Relaxed point defects in Ti3Nb2B6 (Cmmm)

Each is one defect in a periodic cell, named by the atoms that it adds and removes. Nearby atoms may have rearranged, and its site needn't be the most stable one. Unless it was free, the lattice is the bulk crystal's, which may come from another functional.

One interstitial B atom (B55Nb18Ti27), relaxed in r2SCAN with the lattice free:
100
Lattice="9.2308 0 0 0 0 9.8114 -4.6154 -11.3893 0" pbc="T T T"
Ti -3.074 -8.847 0.006
B -1.533 -5.201 0.005
B 1.541 -5.206 0.011
B 4.616 -5.201 0.005
Ti 1.541 -2.581 0.009
Ti 4.613 -2.56 0.014
Ti 7.7 -2.56 0.014
Ti -0.003 -0.018 0.018
Ti 3.086 -0.018 0.018
Ti 6.157 -0.002 0.006
B -3.074 -10.515 1.637
B 0.004 -10.508 1.637
B 3.078 -10.508 1.637
B -1.536 -9.588 1.637
B 1.541 -9.583 1.637
B 4.618 -9.588 1.637
Nb -1.536 -7.005 1.637
Nb 1.541 -7.01 1.637
Nb 4.618 -7.005 1.637
Nb 0.003 -4.396 1.637
Nb 3.08 -4.396 1.637
Nb 6.157 -4.389 1.637
B 0.002 -1.819 1.637
B 3.08 -1.819 1.637
B 6.157 -1.81 1.637
B 1.541 -0.894 1.637
B 4.621 -0.885 1.637
B 7.692 -0.885 1.637
Ti -3.074 -8.847 3.267
Ti 0.001 -8.832 3.274
Ti 3.081 -8.832 3.274
B 0.004 -6.195 3.276
B 3.078 -6.195 3.276
B 6.157 -6.187 3.276
B -1.533 -5.201 3.269
B 1.541 -5.206 3.262
B 4.616 -5.201 3.269
Ti 1.541 -2.581 3.265
Ti 4.613 -2.56 3.259
Ti 7.7 -2.56 3.259
Ti -0.003 -0.018 3.255
Ti 3.086 -0.018 3.255
Ti 6.157 -0.002 3.267
B -3.074 -10.578 4.829
B 0.007 -10.521 4.895
B 3.075 -10.521 4.895
B -1.532 -9.633 4.885
B 1.541 -9.587 4.907
B 4.615 -9.633 4.885
Nb -1.56 -6.976 4.939
Nb 1.541 -6.999 4.913
Nb 4.642 -6.976 4.939
Nb 0.008 -4.379 4.896
Nb 3.074 -4.379 4.896
Nb 6.157 -4.309 4.857
B 0.002 -1.826 4.892
B 3.081 -1.826 4.892
B 6.157 -1.802 4.898
B 1.541 -0.922 4.884
B 4.621 -0.888 4.892
B 7.692 -0.888 4.892
Ti -3.074 -9.187 6.542
Ti -0.001 -8.855 6.542
Ti 3.083 -8.855 6.542
B 6.157 -7.308 6.542
B -0.002 -6.164 6.542
B 3.084 -6.164 6.542
B 6.157 -5.764 6.542
B 1.541 -5.185 6.542
B -1.498 -5.017 6.542
B 4.581 -5.017 6.542
Ti 1.541 -2.565 6.542
Ti 4.613 -2.53 6.542
Ti 7.7 -2.53 6.542
Ti -0.014 -0.054 6.542
Ti 3.096 -0.054 6.542
Ti 6.157 -0.001 6.542
Nb -1.56 -6.976 8.145
Nb 4.642 -6.976 8.145
B 0.007 -10.521 8.189
B 3.075 -10.521 8.189
B -1.532 -9.633 8.199
B 1.541 -9.587 8.178
B 4.615 -9.633 8.199
Nb 1.541 -6.999 8.171
Nb 0.008 -4.379 8.188
Nb 3.074 -4.379 8.188
Nb 6.157 -4.309 8.227
B 0.002 -1.826 8.193
B 3.081 -1.826 8.193
B 6.157 -1.802 8.186
B 1.541 -0.922 8.2
B 4.621 -0.888 8.193
B 7.692 -0.888 8.193
B -3.074 -10.578 8.255
Ti 0.001 -8.832 9.81
Ti 3.081 -8.832 9.81
B 0.004 -6.195 9.809
B 3.078 -6.195 9.809
B 6.157 -6.187 9.809
